Relaxed structures: P42/mnm RuO2(100) on Pm-3m SrMg(100)

4 cells of RuO2(100) on 3 of SrMg(100), with [001] along [011]; the film is strained by −0.8% and −5.0% in the plane and +3.5% along its normal. The learned potential PET-MAD placed the film on the substrate, for up to three pairs of terminations. DFT then relaxed up to 6 Å on each side of the interface, with the rest of the substrate held and the rest of the film rigid, and the same atoms of each slab alone.

The interface (9 Mg, 48 O, 24 Ru and 9 Sr atoms), relaxed in r2SCAN+rVV10:
90
Lattice="4.1791 4.1791 0 -8.3582 4.1791 0 0 0 38.4" pbc="T T F"
Sr -0.002 0.006 6.961
Sr -4.181 4.185 6.961
Sr -0.002 4.185 6.961
Mg -2.09 2.093 9.029
Mg 2.089 2.093 9.029
Mg -2.09 6.272 9.029
Sr -4.182 4.179 11.089
Sr -0.003 4.179 11.089
Sr 4.176 4.179 11.089
Mg -2.024 1.967 13.004
Mg -2.226 6.311 13.095
Mg -6.185 6.35 13.162
Sr -4.008 3.894 15.372
Sr -0.066 4.199 15.451
Sr -0.134 0.362 15.954
O -2.981 7.005 16.749
O -2.121 4.125 16.868
O -0.131 6.147 16.875
O -5.151 5.007 17.033
O 0.108 2.347 17.296
O 2.1 4.303 17.323
Mg 2.082 2.299 17.532
Mg -2.622 2.425 17.896
Ru -5.654 3.211 18.021
Ru -3.334 5.516 18.014
Mg -0.565 4.552 18.142
O -3.924 3.796 19.008
O -1.775 5.824 19.212
O -4.551 6.623 19.242
Ru 0.171 1.843 19.329
O -6.684 4.454 19.277
Ru 2.323 4.036 19.36
O -1.266 3.181 19.468
O 0.858 5.334 19.484
Ru -6.048 5.991 20.525
Ru -3.947 8.061 20.558
Ru -3.042 2.93 20.661
Ru -0.931 4.992 20.768
O 0.508 1.507 21.379
O 2.596 3.59 21.401
O -4.683 2.499 21.578
O -2.616 4.568 21.581
O -2.088 1.98 22.007
O -5.179 5.057 21.977
O -3.088 7.147 22.002
O 0.019 4.054 22.067
Ru -0.424 2.394 22.975
Ru -5.639 3.442 22.986
Ru 1.677 4.497 22.978
Ru -3.557 5.527 22.99
O -0.851 0.738 23.934
O 1.239 2.828 23.934
O -3.985 3.873 23.934
O -1.896 5.962 23.934
O -1.374 3.355 24.31
O -6.598 4.4 24.31
O 0.715 5.444 24.31
O -4.509 6.489 24.31
Ru -3.009 2.889 25.282
Ru -0.919 4.979 25.282
Ru -6.143 6.023 25.282
Ru -4.054 8.113 25.282
O 0.557 1.412 26.209
O -4.667 2.457 26.209
O 2.646 3.502 26.209
O -2.578 4.547 26.209
O -2.054 1.937 26.675
O 0.036 4.027 26.675
O -5.188 5.072 26.675
O -3.099 7.161 26.675
Ru -0.383 2.355 27.606
Ru -5.607 3.4 27.606
Ru 1.706 4.445 27.606
Ru -3.518 5.49 27.606
O -0.795 0.678 28.534
O 1.294 2.768 28.534
O -3.93 3.813 28.534
O -1.84 5.902 28.534
O -1.298 3.271 29.053
O -6.522 4.315 29.053
O 0.791 5.36 29.053
O -4.433 6.405 29.053
Ru -3.044 2.929 29.926
Ru -0.954 5.018 29.926
Ru -6.178 6.063 29.926
Ru -4.088 8.153 29.926
O 0.753 1.219 30.953
O -4.471 2.264 30.953
O 2.842 3.309 30.953
O -2.382 4.353 30.953

The strained slab of P42/mnm RuO2(100) alone (48 O and 24 Ru atoms), relaxed in r2SCAN+rVV10:
72
Lattice="4.1791 4.1791 0 -8.3582 4.1791 0 0 0 26.88" pbc="T T F"
O -1.934 1.802 6.657
O 0.156 3.891 6.654
O -5.069 4.938 6.656
O -2.979 7.027 6.654
Ru -0.507 2.467 7.68
Ru -5.733 3.511 7.68
Ru 1.581 4.555 7.681
Ru -3.642 5.601 7.68
O -0.833 0.702 8.522
O 1.257 2.791 8.523
O -3.969 3.837 8.523
O -1.878 5.925 8.522
O -1.376 3.335 9.088
O -6.6 4.381 9.088
O 0.714 5.425 9.088
O -4.51 6.469 9.088
Ru -3.07 2.94 9.999
Ru -0.98 5.029 9.999
Ru -6.204 6.074 10
Ru -4.114 8.163 9.999
O 0.464 1.494 10.908
O -4.76 2.539 10.907
O 2.554 3.583 10.908
O -2.67 4.628 10.907
O -2.147 2.016 11.402
O -0.058 4.106 11.403
O -5.282 5.15 11.403
O -3.191 7.239 11.402
Ru -0.48 2.439 12.326
Ru -5.704 3.483 12.326
Ru 1.609 4.528 12.326
Ru -3.614 5.573 12.326
O -0.915 0.784 13.286
O 1.174 2.873 13.286
O -4.05 3.918 13.286
O -1.96 6.008 13.286
O -1.439 3.4 13.661
O -6.663 4.445 13.661
O 0.651 5.49 13.661
O -4.573 6.534 13.661
Ru -3.073 2.934 14.633
Ru -0.984 5.024 14.633
Ru -6.207 6.069 14.633
Ru -4.118 8.158 14.633
O 0.492 1.457 15.56
O -4.732 2.502 15.56
O 2.582 3.547 15.56
O -2.642 4.592 15.56
O -2.118 1.983 16.026
O -0.029 4.072 16.026
O -5.253 5.117 16.026
O -3.163 7.206 16.026
Ru -0.448 2.401 16.957
Ru -5.672 3.446 16.957
Ru 1.642 4.49 16.957
Ru -3.582 5.535 16.957
O -0.86 0.724 17.885
O 1.23 2.813 17.885
O -3.994 3.858 17.885
O -1.905 5.948 17.885
O -1.363 3.316 18.404
O -6.587 4.361 18.404
O 0.727 5.405 18.404
O -4.497 6.45 18.404
Ru -3.108 2.974 19.277
Ru -1.018 5.063 19.277
Ru -6.242 6.108 19.277
Ru -4.153 8.198 19.277
O 0.688 1.264 20.304
O -4.535 2.309 20.304
O 2.778 3.354 20.304
O -2.446 4.399 20.304
